Relaxed point defects in Zn2Ti3O8 (P4332)

Each is one defect in a periodic cell, named by the atoms that it adds and removes. Nearby atoms may have rearranged, and its site needn't be the most stable one. Unless it was free, the lattice is the bulk crystal's, which may come from another functional.

One interstitial H atom (HO128Ti48Zn32, charge +1), loosely relaxed in r2SCAN:
209
Lattice="8.3751 -8.3751 -8.3751 8.3751 8.3751 -8.3751 8.3751 -8.3751 8.3751" pbc="T T T"
O 15.554 0.915 -15.552
Ti 15.649 1.018 -13.703
O 13.74 1.163 -13.73
O 15.586 -0.924 -13.461
O 19.779 -3.275 -11.655
O 13.479 3.019 -11.653
Ti 15.709 -1.169 -11.599
O 17.939 -5.375 -11.371
Ti 11.617 -5.238 -11.405
Ti 19.996 -5.236 -11.413
O 15.819 -3.007 -11.377
O 13.76 -0.924 -11.367
O 17.671 -0.926 -11.397
Ti 11.625 3.137 -11.404
Zn 10.409 -2.152 -10.408
Zn 18.798 -2.17 -10.4
O 11.373 -5.119 -9.558
O 19.758 -5.117 -9.561
O 15.573 -1.188 -9.561
O 11.385 3.256 -9.56
O 15.84 -5.098 -9.532
Ti 13.506 -1.047 -9.513
Ti 15.601 -3.256 -9.409
Ti 9.412 -5.341 -9.322
Ti 17.803 -5.346 -9.315
O 17.655 -3.287 -9.271
O 13.754 -3.003 -9.3
O 11.659 -1.165 -9.287
O 13.735 0.911 -9.277
Ti 9.424 3.042 -9.313
O 9.283 5.106 -9.274
Zn 16.681 -0.074 -8.387
Zn 12.506 -4.131 -8.323
Ti 21.962 -7.232 -7.468
O 9.518 -5.102 -7.468
O 17.918 -5.104 -7.465
O 7.464 -3.025 -7.461
O 15.846 -3.027 -7.457
O 13.47 -0.905 -7.467
O 9.54 3.287 -7.465
O 7.472 5.358 -7.464
Ti 11.438 -9.333 -7.365
Ti 13.617 -7.227 -7.434
O 9.562 -1.183 -7.446
O 17.939 -1.195 -7.43
Ti 13.606 1.157 -7.427
Ti 19.787 -9.327 -7.329
Ti 11.409 -0.944 -7.326
O 11.659 -7.48 -7.227
O 20.026 -7.471 -7.214
O 15.57 -7.448 -7.186
O 13.487 -5.379 -7.192
O 21.873 -5.385 -7.177
Ti 17.698 -3.151 -7.217
Ti 9.31 -3.139 -7.226
O 11.371 -3.004 -7.186
O 19.755 -3.007 -7.178
O 7.19 0.933 -7.188
O 11.649 0.904 -7.211
O 15.562 0.938 -7.179
O 13.491 3.005 -7.191
Ti 9.316 5.242 -7.219
Zn 14.609 -10.417 -6.332
Zn 10.562 -6.193 -6.28
Zn 14.596 -2.044 -6.329
Zn 18.902 -6.228 -6.22
Zn 10.525 2.152 -6.227
H 9.639 -8.319 -5.46
O 20.004 -9.569 -5.372
O 11.587 -9.543 -5.371
O 13.748 -7.192 -5.377
O 9.551 -3.266 -5.376
O 17.94 -3.267 -5.366
O 11.629 -1.19 -5.368
O 5.375 1.188 -5.373
O 13.744 1.195 -5.373
O 9.555 5.128 -5.372
Ti 15.808 -7.332 -5.336
O 13.466 -3.289 -5.349
Ti 7.433 1.051 -5.341
O 9.358 -7.417 -5.199
Ti 5.333 -5.098 -5.227
Ti 13.714 -5.138 -5.236
Ti 5.337 3.24 -5.231
Ti 11.511 -11.402 -5.123
Ti 19.89 -11.422 -5.125
O 15.59 -9.286 -5.089
O 17.656 -7.209 -5.094
O 7.203 -5.421 -5.12
O 15.558 -5.37 -5.114
O 11.646 -5.106 -5.094
O 20.051 -5.1 -5.095
Ti 11.509 -3.036 -5.135
O 7.22 -0.909 -5.098
O 15.58 -0.909 -5.093
O 9.281 1.169 -5.099
O 7.186 3.007 -5.116
O 11.651 3.291 -5.094
Zn 12.619 -8.326 -4.244
Zn 20.963 -8.348 -4.215
Zn 4.243 0.058 -4.241
Zn 12.616 0.056 -4.244
Zn 16.802 -12.619 -4.126
Zn 8.427 -4.252 -4.131
Zn 16.803 -4.248 -4.126
Zn 8.434 4.127 -4.133
O 19.772 -11.651 -3.278
O 7.512 -7.464 -3.288
O 15.843 -7.467 -3.279
O 13.457 -5.364 -3.276
O 11.382 -3.296 -3.287
O 19.78 -3.283 -3.278
Ti 7.337 -1.153 -3.254
O 7.471 0.902 -3.283
O 15.84 0.904 -3.279
O 11.376 1.185 -3.259
O 5.09 3.022 -3.273
O 13.468 3.03 -3.279
Ti 15.701 -9.526 -3.238
O 11.362 -7.218 -3.24
O 19.748 -7.192 -3.248
Ti 15.701 -1.151 -3.247
Ti 17.894 -7.43 -3.133
Ti 11.612 -5.25 -3.054
Ti 9.528 0.944 -3.143
O 17.934 -13.751 -2.997
O 15.818 -11.374 -3.002
O 13.744 -9.307 -2.999
O 17.661 -9.278 -3.016
Ti 9.529 -7.454 -2.985
O 9.544 -5.428 -3.022
O 17.946 -5.371 -2.996
O 7.448 -3.006 -3.009
O 15.82 -3 -3.003
O 5.377 -0.933 -3.007
O 9.29 -0.907 -3.029
O 13.738 -0.937 -3
Zn 6.348 -6.345 -2.151
Zn 6.34 2.038 -2.153
Zn 14.709 -6.336 -2.143
Zn 18.787 -2.152 -2.048
Zn 10.418 -2.148 -2.048
O 17.673 -15.565 -1.18
O 15.831 -13.468 -1.163
O 15.559 -9.561 -1.184
Ti 13.502 -9.421 -1.151
O 17.678 -7.18 -1.177
O 7.474 -5.097 -1.165
O 11.367 -5.112 -1.199
O 15.842 -5.092 -1.165
O 7.191 -1.195 -1.191
O 15.556 -1.187 -1.187
Ti 13.501 -1.061 -1.156
Ti 5.144 -1.046 -1.164
O 9.308 1.184 -1.183
O 9.328 -7.197 -1.126
Ti 7.218 -3.245 -1.052
Ti 15.593 -11.618 -1.045
Ti 15.604 -3.244 -1.048
O 17.651 -11.658 -0.903
O 13.745 -11.38 -0.926
O 11.653 -9.54 -0.905
O 13.721 -7.463 -0.904
Ti 9.425 -5.299 -0.921
O 9.286 -3.287 -0.913
O 5.376 -3.009 -0.939
O 13.75 -3.009 -0.93
O 3.287 -1.167 -0.925
O 11.654 -1.171 -0.91
O 5.361 0.905 -0.909
O 13.713 0.916 -0.919
Zn 16.692 -8.429 -0.054
Zn 8.319 -0.054 -0.058
Zn 16.692 -0.061 -0.057
Zn 12.512 -12.512 0.062
Zn 4.132 -4.129 0.058
Zn 12.503 -4.138 0.052
O 13.465 -9.28 0.908
Ti 13.607 -7.223 0.945
O 9.537 -5.098 0.916
O 7.468 -3.026 0.906
O 9.561 -1.183 0.931
O 5.098 -0.915 0.903
O 13.467 -0.906 0.905
O 1.19 -1.155 0.971
Ti 11.414 -9.32 1.051
O 11.649 -7.473 1.169
O 13.486 -5.375 1.184
Ti 9.315 -3.131 1.159
O 3 -2.994 1.186
O 11.371 -3.002 1.187
Zn 14.606 -10.4 2.033
Zn 14.593 -2.05 2.035
Zn 10.524 -6.232 2.157
O 13.492 -11.647 3.037
O 11.634 -9.568 3.013
Ti 7.426 -7.321 3.046
O 5.089 -3.269 3.026
O 9.552 -3.257 3.002
O 13.469 -3.285 3.027
Ti 5.332 -5.122 3.141
Ti 11.512 -11.412 3.249
O 9.276 -7.21 3.28
O 7.181 -5.364 3.262
O 11.654 -5.095 3.286
O 11.373 -7.194 5.12
Ti 9.525 -7.432 5.236
O 9.282 -9.281 5.351
Zn 6.336 -6.33 6.218

One interstitial H atom (HO64Ti24Zn16, charge +1), loosely relaxed in HSE06:
105
Lattice="8.3751 8.3751 0 8.3751 0 -8.3751 0 8.3751 -8.3751" pbc="T T T"
Zn 10.556 10.557 -14.661
Zn 14.593 14.697 -14.706
H 9.622 8.447 -13.825
Ti 7.258 9.406 -13.698
O 13.456 13.44 -13.736
O 9.343 9.347 -13.572
Ti 13.7 11.607 -13.608
O 11.643 11.647 -13.469
Ti 11.508 13.699 -13.521
O 7.194 7.468 -13.439
Zn 8.415 12.515 -12.509
O 7.514 9.298 -11.664
O 13.428 11.384 -11.66
O 11.373 13.457 -11.689
Ti 7.338 7.226 -11.595
O 11.337 9.551 -11.624
O 7.455 5.404 -11.374
O 5.393 7.47 -11.351
O 9.288 7.485 -11.385
Ti 9.52 9.322 -11.36
O 9.544 11.337 -11.398
Ti 11.599 11.508 -11.437
Zn 6.343 10.429 -10.521
Zn 14.703 10.43 -10.528
Zn 10.428 6.216 -10.412
Zn 10.424 14.615 -10.437
O 7.467 3.31 -9.553
O 7.2 7.197 -9.564
O 11.359 11.661 -9.595
Ti 5.159 7.336 -9.518
Ti 13.514 7.318 -9.521
O 9.32 9.588 -9.513
O 7.486 11.693 -9.549
Ti 7.238 5.14 -9.417
Ti 7.232 13.53 -9.424
Ti 9.418 3.054 -9.341
O 9.279 5.097 -9.282
O 5.405 5.386 -9.296
O 3.314 7.204 -9.293
O 11.682 7.2 -9.276
O 5.38 9.283 -9.257
O 13.724 9.29 -9.267
Ti 9.432 11.478 -9.305
O 9.292 13.483 -9.277
Zn 8.316 8.318 -8.387
Zn 4.144 4.241 -8.33
Zn 12.513 4.239 -8.327
O 9.535 3.284 -7.5
O 7.492 5.364 -7.471
O 5.1 7.468 -7.47
O 13.469 7.477 -7.47
Ti 13.582 9.515 -7.459
O 9.548 11.676 -7.484
O 7.5 13.751 -7.47
O 1.216 7.218 -7.412
O 9.589 7.184 -7.447
Ti 3.078 7.412 -7.365
Ti 5.24 9.523 -7.42
Ti 11.42 7.415 -7.326
O 7.168 0.916 -7.152
O 5.107 2.976 -7.173
Ti 9.328 5.235 -7.236
O 3.004 5.383 -7.189
O 11.373 5.372 -7.189
O 3.289 9.249 -7.216
O 7.183 9.305 -7.154
O 11.657 9.259 -7.201
O 5.101 11.352 -7.184
Ti 9.328 13.635 -7.223
Zn 6.249 6.347 -6.332
Zn 10.521 10.522 -6.227
O 5.366 1.166 -5.353
O 1.189 5.124 -5.392
O 5.1 5.092 -5.351
O 9.556 5.096 -5.403
O 3.222 7.187 -5.375
O 11.636 7.158 -5.376
O 5.368 9.563 -5.374
Ti 7.418 9.43 -5.318
Ti 5.314 3.279 -5.236
O 7.173 2.959 -5.11
O 3.295 3.292 -5.103
Ti 3.13 5.345 -5.135
O 7.204 7.479 -5.063
O 9.253 9.562 -5.09
O 7.155 11.38 -5.102
Zn 4.2 0.026 -4.211
Zn 4.237 8.427 -4.232
Zn 0.046 4.138 -4.137
O 2.971 1.199 -3.266
O 5.078 3.019 -3.294
O 3.023 5.095 -3.31
O 7.465 9.287 -3.278
Ti 7.33 7.243 -3.231
Ti 9.507 9.337 -3.14
O 1.192 3.011 -3.003
Ti 3.238 3.14 -3.044
O 7.458 5.404 -2.995
O 5.376 7.453 -2.974
O 9.28 7.503 -3.014
O 0.913 1.22 -1.189
O 2.999 3.272 -1.216
O 7.189 7.193 -1.183
O 5.401 5.377 -0.921
Zn 8.322 8.333 -0.048

One interstitial H atom (HO64Ti24Zn16, atomic moments summing to 0.9 μB), loosely relaxed in HSE06:
105
Lattice="8.3751 8.3751 0 8.3751 0 -8.3751 0 8.3751 -8.3751" pbc="T T T"
Zn 10.565 10.548 -14.66
Zn 14.592 14.703 -14.712
H 9.665 8.432 -13.778
Ti 7.317 9.458 -13.707
O 13.458 13.439 -13.738
O 9.415 9.34 -13.555
Ti 13.701 11.609 -13.605
O 11.645 11.646 -13.467
Ti 11.514 13.703 -13.521
O 7.218 7.386 -13.433
Zn 8.436 12.55 -12.491
O 13.434 11.388 -11.658
O 11.375 13.46 -11.687
Ti 7.337 7.236 -11.648
O 7.52 9.3 -11.647
O 11.349 9.557 -11.602
O 7.462 5.4 -11.359
O 5.388 7.474 -11.352
O 9.298 7.489 -11.382
Ti 9.517 9.318 -11.356
O 9.552 11.345 -11.393
Ti 11.601 11.504 -11.433
Zn 6.349 10.431 -10.52
Zn 14.696 10.429 -10.51
Zn 10.422 6.209 -10.42
Zn 10.431 14.621 -10.433
O 7.193 7.188 -9.55
O 11.361 11.669 -9.592
O 7.468 3.306 -9.55
Ti 5.175 7.336 -9.521
Ti 13.497 7.324 -9.523
O 9.315 9.594 -9.505
O 7.486 11.695 -9.545
Ti 7.241 5.142 -9.425
Ti 7.228 13.531 -9.416
Ti 9.42 3.051 -9.338
O 9.283 5.095 -9.279
O 5.405 5.383 -9.3
O 3.322 7.201 -9.289
O 11.669 7.191 -9.282
O 5.387 9.284 -9.254
O 13.69 9.277 -9.288
Ti 9.432 11.486 -9.302
O 9.293 13.487 -9.282
Zn 8.313 8.312 -8.392
Zn 4.146 4.246 -8.33
Zn 12.509 4.233 -8.331
O 9.539 3.28 -7.493
O 7.494 5.361 -7.467
O 9.584 7.177 -7.45
O 5.108 7.464 -7.462
O 13.456 7.464 -7.476
Ti 13.6 9.516 -7.458
O 9.547 11.675 -7.482
O 7.497 13.749 -7.475
O 1.218 7.217 -7.424
Ti 3.081 7.41 -7.365
Ti 5.24 9.516 -7.421
Ti 11.42 7.424 -7.329
O 7.13 0.916 -7.213
O 5.105 2.977 -7.201
Ti 9.324 5.232 -7.232
O 2.998 5.383 -7.198
O 11.374 5.365 -7.19
O 3.298 9.25 -7.229
O 11.632 9.252 -7.22
O 5.101 11.349 -7.183
Ti 9.328 13.64 -7.209
O 7.188 9.303 -7.15
Zn 6.239 6.316 -6.315
Zn 10.523 10.518 -6.228
O 5.291 1.202 -5.374
O 1.184 5.122 -5.396
O 5.07 5.077 -5.37
O 9.569 5.114 -5.399
O 3.232 7.185 -5.383
O 11.633 7.159 -5.377
O 5.366 9.563 -5.37
Ti 5.345 3.208 -5.251
Ti 7.419 9.423 -5.315
O 7.163 3.093 -5.077
O 3.26 3.295 -5.09
Ti 3.17 5.329 -5.139
O 7.199 7.475 -5.063
O 9.25 9.557 -5.088
O 7.156 11.377 -5.1
Zn 4.212 0.039 -4.227
Zn 4.226 8.426 -4.23
Zn 0.045 4.148 -4.136
O 2.965 1.191 -3.261
O 5.069 3.001 -3.28
O 3.028 5.098 -3.308
O 7.457 9.289 -3.271
Ti 7.323 7.249 -3.227
Ti 3.243 3.142 -3.06
Ti 9.509 9.34 -3.134
O 1.18 3.008 -3.001
O 7.461 5.419 -2.98
O 5.369 7.446 -2.981
O 9.275 7.503 -3.008
O 0.916 1.215 -1.187
O 2.991 3.275 -1.218
O 7.177 7.197 -1.182
O 5.397 5.372 -0.924
Zn 8.312 8.336 -0.041

One interstitial H atom (HO64Ti24Zn16, charge -1), loosely relaxed in HSE06:
105
Lattice="8.3751 8.3751 0 8.3751 0 -8.3751 0 8.3751 -8.3751" pbc="T T T"
Zn 8.461 8.461 -16.664
H 9.427 9.43 -15.696
Zn 10.395 10.395 -14.73
Zn 14.608 14.689 -14.703
O 13.447 13.415 -13.761
Ti 7.37 9.424 -13.649
Ti 13.664 11.58 -13.635
O 11.604 11.602 -13.522
Ti 11.49 13.665 -13.546
O 7.178 7.461 -13.431
O 9.185 9.564 -13.346
Zn 8.428 12.534 -12.509
O 13.415 11.364 -11.678
O 11.365 13.447 -11.711
Ti 7.311 7.227 -11.601
O 7.412 9.262 -11.601
O 11.33 9.544 -11.623
Ti 9.484 9.326 -11.491
Ti 11.58 11.49 -11.461
O 7.421 5.392 -11.396
O 5.353 7.419 -11.357
O 9.259 7.486 -11.384
O 9.543 11.382 -11.367
Zn 6.323 10.449 -10.484
Zn 14.689 10.422 -10.517
Zn 10.45 6.267 -10.428
Zn 10.423 14.608 -10.437
O 7.462 3.317 -9.571
O 7.183 7.182 -9.567
O 11.377 11.636 -9.616
Ti 5.147 7.311 -9.523
Ti 13.56 7.359 -9.482
O 9.27 9.599 -9.542
O 7.47 11.714 -9.534
Ti 9.426 3.103 -9.379
Ti 7.229 5.146 -9.439
Ti 7.27 13.561 -9.39
O 9.265 5.15 -9.339
O 5.395 5.353 -9.329
O 3.318 7.178 -9.288
O 11.713 7.217 -9.279
O 5.366 9.26 -9.263
Ti 9.423 11.433 -9.335
O 9.307 13.468 -9.283
O 13.723 9.305 -9.229
Zn 4.15 4.208 -8.351
Zn 8.318 8.318 -8.431
Zn 12.535 4.241 -8.322
O 9.567 3.404 -7.565
O 7.486 5.367 -7.49
O 1.287 7.071 -7.465
O 9.598 7.208 -7.478
O 5.149 7.413 -7.486
O 9.574 11.641 -7.502
O 13.465 7.467 -7.443
Ti 5.259 9.484 -7.424
Ti 13.589 9.524 -7.382
O 7.519 13.721 -7.443
Ti 9.326 5.259 -7.268
Ti 3.102 7.369 -7.325
Ti 11.431 7.416 -7.327
O 5.106 2.989 -7.162
O 3.06 5.322 -7.165
O 11.382 5.384 -7.209
O 3.403 9.184 -7.187
O 11.64 9.249 -7.175
O 7.208 9.272 -7.151
O 5.128 11.33 -7.207
Ti 9.366 13.59 -7.227
O 7.069 0.905 -7.088
Zn 6.267 6.324 -6.301
Zn 10.529 10.53 -6.222
O 1.213 5.105 -5.387
O 9.544 5.125 -5.422
O 11.632 7.135 -5.372
O 3.297 7.156 -5.363
O 5.382 9.542 -5.368
O 5.323 1.209 -5.313
O 5.121 5.078 -5.323
Ti 7.415 9.424 -5.318
Ti 5.327 3.243 -5.213
O 7.157 3.011 -5.079
O 3.291 3.29 -5.086
Ti 3.162 5.326 -5.13
O 9.248 9.577 -5.11
O 7.134 11.379 -5.116
O 7.214 7.472 -5.036
Zn 4.208 0.023 -4.225
Zn 0.025 4.148 -4.166
Zn 4.241 8.428 -4.215
O 2.988 1.214 -3.27
O 5.08 3.052 -3.255
O 3.055 5.121 -3.296
O 7.466 9.306 -3.284
Ti 7.359 7.268 -3.189
Ti 9.523 9.365 -3.162
O 1.213 3.062 -3.051
Ti 3.245 3.162 -3.051
O 7.486 5.433 -2.973
O 9.306 7.519 -3.031
O 5.402 7.484 -2.942
O 0.909 1.287 -1.306
O 3.013 3.297 -1.22
O 7.244 7.242 -1.133
O 5.434 5.402 -0.888

One interstitial B atom (BO64Ti24Zn16, charge +3), loosely relaxed in r2SCAN:
105
Lattice="8.3751 8.3751 0 8.3751 0 -8.3751 0 8.3751 -8.3751" pbc="T T T"
Zn 16.641 16.611 -16.706
Zn 14.57 14.708 -14.697
Zn 10.485 10.549 -14.621
Ti 7.442 9.433 -13.707
O 13.446 13.46 -13.729
Ti 13.663 11.625 -13.599
O 7.207 7.455 -13.471
O 9.299 9.529 -13.477
O 11.625 11.65 -13.469
Ti 11.497 13.729 -13.491
Zn 12.635 8.456 -12.53
Zn 8.429 12.51 -12.482
Ti 7.347 7.219 -11.652
O 7.463 9.264 -11.662
O 13.449 11.387 -11.659
O 11.365 9.566 -11.603
O 11.388 13.497 -11.634
Ti 9.527 9.326 -11.51
O 5.344 7.434 -11.37
O 9.264 7.463 -11.381
O 9.556 11.375 -11.362
Ti 11.596 11.529 -11.398
O 7.422 5.368 -11.337
Zn 6.38 10.445 -10.546
Zn 14.689 10.412 -10.526
Zn 10.41 6.27 -10.39
Zn 10.382 14.631 -10.422
Ti 5.214 7.385 -9.554
O 9.298 9.572 -9.553
O 11.372 11.636 -9.555
O 7.469 3.256 -9.512
O 7.127 7.211 -9.532
Ti 13.501 7.337 -9.502
O 7.474 11.672 -9.525
Ti 7.144 5.101 -9.406
Ti 7.219 13.511 -9.424
Ti 9.423 3.187 -9.307
O 9.26 5.085 -9.296
O 5.293 5.437 -9.303
O 11.657 7.218 -9.271
O 3.075 7.669 -9.328
O 5.366 9.309 -9.304
O 13.731 9.293 -9.269
Ti 9.421 11.414 -9.308
O 9.294 13.506 -9.246
B 2.49 8.855 -8.858
Zn 8.343 8.33 -8.428
Zn 4.138 4.198 -8.322
Zn 12.504 4.28 -8.306
O 3.025 9.28 -7.623
O 9.501 3.301 -7.468
O 7.431 5.375 -7.484
O 13.463 7.479 -7.456
Ti 5.331 9.546 -7.456
O 9.538 11.671 -7.459
O 1.215 7.182 -7.354
O 9.547 7.195 -7.444
O 5.005 7.51 -7.442
Ti 13.609 9.531 -7.426
O 7.452 13.736 -7.444
Ti 11.408 7.442 -7.32
O 7.2 0.951 -7.181
O 5.122 3.012 -7.174
Ti 9.29 5.274 -7.171
O 3.036 5.396 -7.195
O 11.335 5.377 -7.176
O 7.183 9.335 -7.204
O 11.655 9.287 -7.203
O 5.052 11.348 -7.198
Ti 9.264 13.604 -7.211
Ti 3.081 7.249 -7.055
Zn 6.195 6.333 -6.315
Zn 10.53 10.536 -6.261
O 5.389 1.204 -5.369
O 9.527 5.146 -5.351
O 11.621 7.192 -5.368
O 5.312 9.536 -5.422
O 1.192 5.07 -5.346
O 5.063 5.096 -5.321
Ti 7.371 9.423 -5.306
Ti 5.369 3.254 -5.236
O 3.222 7.185 -5.248
O 9.272 9.514 -5.152
O 7.201 3.011 -5.109
O 3.264 3.275 -5.062
O 7.166 7.494 -5.084
O 7.146 11.353 -5.101
Ti 3.101 5.222 -5.006
Zn 4.267 0.051 -4.277
Zn 0.02 4.104 -4.099
O 3.022 1.17 -3.27
O 5.099 3.03 -3.265
O 7.504 9.303 -3.265
Ti 9.544 9.308 -3.305
O 3.004 5.062 -3.202
Ti 7.324 7.219 -3.226
O 9.281 7.487 -3.058
O 1.156 2.918 -2.95
Ti 3.279 3.082 -2.994
O 7.446 5.383 -2.99
O 5.385 7.449 -2.975
O 3.001 3.253 -1.16
O 7.206 7.2 -1.183
O 1.33 1.026 -0.996
O 5.381 5.383 -0.912

One interstitial B atom (BO64Ti24Zn16, charge +3), loosely relaxed in HSE06:
105
Lattice="8.3751 8.3751 0 8.3751 0 -8.3751 0 8.3751 -8.3751" pbc="T T T"
Zn 16.646 16.62 -16.699
Zn 14.577 14.696 -14.687
Zn 10.465 10.55 -14.622
Ti 7.427 9.433 -13.693
O 13.442 13.43 -13.736
Ti 13.651 11.609 -13.595
O 9.268 9.542 -13.467
O 11.622 11.643 -13.474
Ti 11.5 13.714 -13.504
O 7.198 7.459 -13.444
Zn 12.624 8.447 -12.522
Zn 8.419 12.52 -12.492
O 7.458 9.268 -11.657
O 13.424 11.377 -11.664
O 11.381 13.489 -11.662
Ti 7.354 7.23 -11.642
O 11.337 9.573 -11.616
Ti 9.513 9.34 -11.51
O 9.258 7.488 -11.371
O 9.554 11.379 -11.367
Ti 11.585 11.529 -11.411
O 7.436 5.392 -11.326
O 5.351 7.442 -11.342
Zn 14.678 10.42 -10.514
Zn 6.373 10.455 -10.538
Zn 10.423 6.278 -10.401
Zn 10.382 14.635 -10.442
O 9.285 9.601 -9.56
O 11.366 11.652 -9.582
O 7.477 3.281 -9.515
O 7.133 7.213 -9.531
Ti 13.514 7.336 -9.487
Ti 5.232 7.387 -9.545
O 7.48 11.699 -9.535
Ti 7.159 5.112 -9.403
Ti 7.232 13.524 -9.424
Ti 9.426 3.2 -9.313
O 9.269 5.086 -9.298
O 5.322 5.446 -9.296
O 11.683 7.206 -9.264
O 3.089 7.671 -9.338
O 5.382 9.3 -9.278
Ti 9.421 11.43 -9.321
O 9.297 13.51 -9.255
O 13.741 9.284 -9.24
B 2.504 8.854 -8.853
Zn 8.354 8.341 -8.421
Zn 4.147 4.192 -8.33
Zn 12.514 4.27 -8.309
O 3.024 9.272 -7.614
O 9.504 3.309 -7.492
O 7.457 5.387 -7.492
O 9.572 7.188 -7.455
O 13.467 7.475 -7.45
O 9.551 11.679 -7.487
O 7.48 13.744 -7.45
O 1.232 7.173 -7.366
O 4.998 7.511 -7.441
Ti 5.344 9.536 -7.442
Ti 13.607 9.517 -7.412
Ti 11.421 7.427 -7.32
O 7.192 0.938 -7.154
O 5.109 2.987 -7.167
Ti 9.304 5.275 -7.183
O 3.038 5.4 -7.201
O 11.339 5.373 -7.178
O 7.181 9.329 -7.175
O 11.661 9.258 -7.193
O 5.047 11.319 -7.189
Ti 9.277 13.607 -7.227
Ti 3.081 7.24 -7.06
Zn 6.199 6.327 -6.31
Zn 10.519 10.524 -6.271
O 5.385 1.201 -5.366
O 1.201 5.057 -5.373
O 9.536 5.133 -5.379
O 11.634 7.163 -5.374
O 5.309 9.531 -5.418
O 5.053 5.071 -5.333
O 3.223 7.167 -5.267
Ti 7.359 9.422 -5.287
Ti 5.355 3.242 -5.238
O 7.173 3.005 -5.099
O 3.259 3.271 -5.066
O 7.152 7.503 -5.06
O 9.247 9.519 -5.14
O 7.123 11.342 -5.084
Ti 3.098 5.209 -5.024
Zn 4.26 0.042 -4.271
Zn 0.018 4.109 -4.103
O 3.002 1.178 -3.284
O 5.07 3.019 -3.27
O 7.502 9.307 -3.257
Ti 9.535 9.315 -3.305
O 2.994 5.055 -3.236
Ti 7.32 7.233 -3.214
O 9.271 7.51 -3.056
Ti 3.265 3.079 -3.005
O 7.454 5.41 -2.985
O 1.15 2.912 -2.943
O 5.391 7.464 -2.948
O 2.996 3.266 -1.184
O 7.208 7.204 -1.181
O 1.343 1.031 -0.994
O 5.407 5.39 -0.899

One interstitial B atom (BO64Ti24Zn16, charge +2, atomic moments summing to 0.9 μB), loosely relaxed in HSE06:
105
Lattice="8.3751 8.3751 0 8.3751 0 -8.3751 0 8.3751 -8.3751" pbc="T T T"
Zn 16.659 16.61 -16.697
Zn 14.589 14.687 -14.693
Zn 10.477 10.54 -14.632
Ti 7.423 9.445 -13.697
O 13.44 13.436 -13.73
Ti 13.651 11.61 -13.593
O 9.27 9.54 -13.472
O 11.62 11.646 -13.472
Ti 11.5 13.72 -13.501
O 7.192 7.454 -13.44
Zn 8.392 4.114 -12.464
Zn 12.617 8.438 -12.528
Zn 8.406 12.518 -12.499
O 7.458 9.265 -11.664
O 13.42 11.379 -11.661
O 11.377 13.496 -11.658
Ti 7.343 7.229 -11.638
O 11.34 9.578 -11.607
Ti 9.518 9.337 -11.514
O 9.25 7.488 -11.373
O 9.549 11.378 -11.381
Ti 11.575 11.527 -11.407
O 7.422 5.39 -11.321
O 5.347 7.448 -11.336
Zn 6.362 10.454 -10.554
Zn 14.679 10.424 -10.51
Zn 10.44 6.262 -10.441
Zn 10.384 14.643 -10.418
O 9.282 9.594 -9.574
O 11.36 11.644 -9.582
O 7.472 11.693 -9.551
O 7.472 3.29 -9.513
O 7.14 7.22 -9.524
Ti 13.516 7.331 -9.491
Ti 5.24 7.391 -9.529
Ti 7.153 5.115 -9.4
Ti 7.231 13.518 -9.421
Ti 9.446 3.209 -9.313
O 9.267 5.094 -9.301
O 5.315 5.446 -9.279
O 11.68 7.2 -9.271
O 3.101 7.712 -9.337
O 5.397 9.31 -9.276
Ti 9.414 11.428 -9.323
O 9.292 13.487 -9.266
O 13.745 9.279 -9.241
B 2.512 8.892 -8.854
Zn 8.357 8.348 -8.418
Zn 4.127 4.193 -8.315
Zn 12.515 4.262 -8.315
O 3.04 9.334 -7.64
O 9.499 3.317 -7.485
O 7.464 5.392 -7.489
O 9.576 7.192 -7.452
O 5.039 7.526 -7.451
O 13.468 7.464 -7.454
O 9.509 11.637 -7.494
O 7.462 13.713 -7.464
O 1.201 7.126 -7.392
Ti 5.35 9.537 -7.438
Ti 13.613 9.512 -7.409
Ti 11.423 7.425 -7.328
O 7.197 0.933 -7.159
O 5.119 2.974 -7.179
Ti 9.307 5.275 -7.184
O 11.344 5.372 -7.179
O 7.19 9.339 -7.167
O 11.663 9.253 -7.197
O 5.061 11.332 -7.183
Ti 9.28 13.589 -7.203
O 2.996 5.275 -7.135
Ti 3.079 7.258 -7.127
Zn 6.208 6.343 -6.311
Zn 10.53 10.536 -6.268
O 5.386 1.185 -5.371
O 1.151 5.062 -5.365
O 5.083 5.063 -5.361
O 9.535 5.136 -5.378
O 11.634 7.165 -5.375
O 5.316 9.54 -5.411
Ti 7.369 9.429 -5.275
Ti 5.325 3.246 -5.239
O 3.27 7.129 -5.182
O 7.166 2.994 -5.097
O 3.281 3.244 -5.068
Ti 3.099 5.292 -5.128
O 7.163 7.508 -5.058
O 9.253 9.526 -5.135
O 7.121 11.348 -5.074
Zn 4.254 0.047 -4.262
O 2.996 1.184 -3.291
O 5.074 3.036 -3.27
O 2.961 5.03 -3.27
O 7.497 9.309 -3.253
Ti 9.553 9.319 -3.297
Ti 7.328 7.238 -3.211
Ti 3.259 3.145 -3.051
O 7.454 5.414 -2.991
O 9.275 7.511 -3.043
O 1.139 2.91 -2.941
O 5.404 7.475 -2.943
O 2.985 3.284 -1.193
O 7.209 7.199 -1.177
O 1.343 1.045 -0.991
O 5.4 5.386 -0.915
